Relaxed structures: Ni7Au2

One point defect at a time was put into Ni7Au2: Ni vacancy (next to 6 Au and 6 Ni); Au vacancy; Ni-on-Au antisite. The perfect cell has 27 atoms. Its lattice was held, and the atoms relaxed.

A neutral Ni vacancy (next to 6 Au and 6 Ni) in Ni7Au2 (P-31m), 27-atom cell, spin-polarized, relaxed in r2SCAN:
{"group": "R-3m", "cell": {"a": 7.853, "c": 18.665}, "sites": [["Au", "18f", 0, 0.3298, 0], ["Ni", "6c", 0, 0, 0.3337], ["Ni", "18h", 0.1084, 0.2168, 0.8831], ["Ni", "18h", 0.1087, 0.2173, 0.2176], ["Ni", "18h", 0.1095, 0.2189, 0.5506]]}

A neutral Ni vacancy (next to 6 Au and 6 Ni) in Ni7Au2 (P-31m), 27-atom cell, spin-polarized, relaxed in PBEsol:
{"group": "R-3m", "cell": {"a": 7.791, "c": 18.577}, "sites": [["Au", "18f", 0, 0.3298, 0], ["Ni", "6c", 0, 0, 0.3338], ["Ni", "18h", 0.1089, 0.2178, 0.2182], ["Ni", "18h", 0.1092, 0.2184, 0.8834], ["Ni", "18h", 0.1096, 0.2193, 0.5511]]}

A neutral Au vacancy in Ni7Au2 (P-31m), 27-atom cell, spin-polarized, relaxed in r2SCAN:
{"group": "R32", "cell": {"a": 7.853, "c": 18.665}, "sites": [["Au", "6c", 0, 0, 0.1652], ["Au", "9e", 0, 0.2974, 0.5], ["Ni", "9e", 0, 0.6578, 0.5], ["Ni", "18f", 0.098, 0.8822, 0.3836], ["Ni", "18f", 0.1022, 0.5549, 0.7169], ["Ni", "18f", 0.1057, 0.5496, 0.3866]]}

A neutral Au vacancy in Ni7Au2 (P-31m), 27-atom cell, spin-polarized, relaxed in PBEsol:
{"group": "R32", "cell": {"a": 7.791, "c": 18.577}, "sites": [["Au", "6c", 0, 0, 0.1665], ["Au", "9e", 0, 0.2959, 0.5], ["Ni", "9e", 0, 0.6562, 0.5], ["Ni", "18f", 0.097, 0.8789, 0.3839], ["Ni", "18f", 0.1062, 0.5475, 0.386], ["Ni", "18f", 0.1076, 0.557, 0.7181]]}

A neutral Ni-on-Au antisite in Ni7Au2 (P-31m), 27-atom cell, spin-polarized, relaxed in r2SCAN:
{"group": "R32", "cell": {"a": 7.853, "c": 18.665}, "sites": [["Au", "6c", 0, 0, 0.1667], ["Au", "9e", 0, 0.3208, 0.5], ["Ni", "3b", 0, 0, 0.5], ["Ni", "9e", 0, 0.669, 0.5], ["Ni", "18f", 0.1024, 0.8851, 0.3851], ["Ni", "18f", 0.1077, 0.5561, 0.3842], ["Ni", "18f", 0.108, 0.5574, 0.7171]]}

A neutral Ni-on-Au antisite in Ni7Au2 (P-31m), 27-atom cell, spin-polarized, relaxed in PBEsol:
{"group": "R32", "cell": {"a": 7.791, "c": 18.577}, "sites": [["Au", "6c", 0, 0, 0.1666], ["Au", "9e", 0, 0.3212, 0.5], ["Ni", "3b", 0, 0, 0.5], ["Ni", "9e", 0, 0.6684, 0.5], ["Ni", "18f", 0.103, 0.8847, 0.3856], ["Ni", "18f", 0.108, 0.5555, 0.3847], ["Ni", "18f", 0.1085, 0.5575, 0.7177]]}
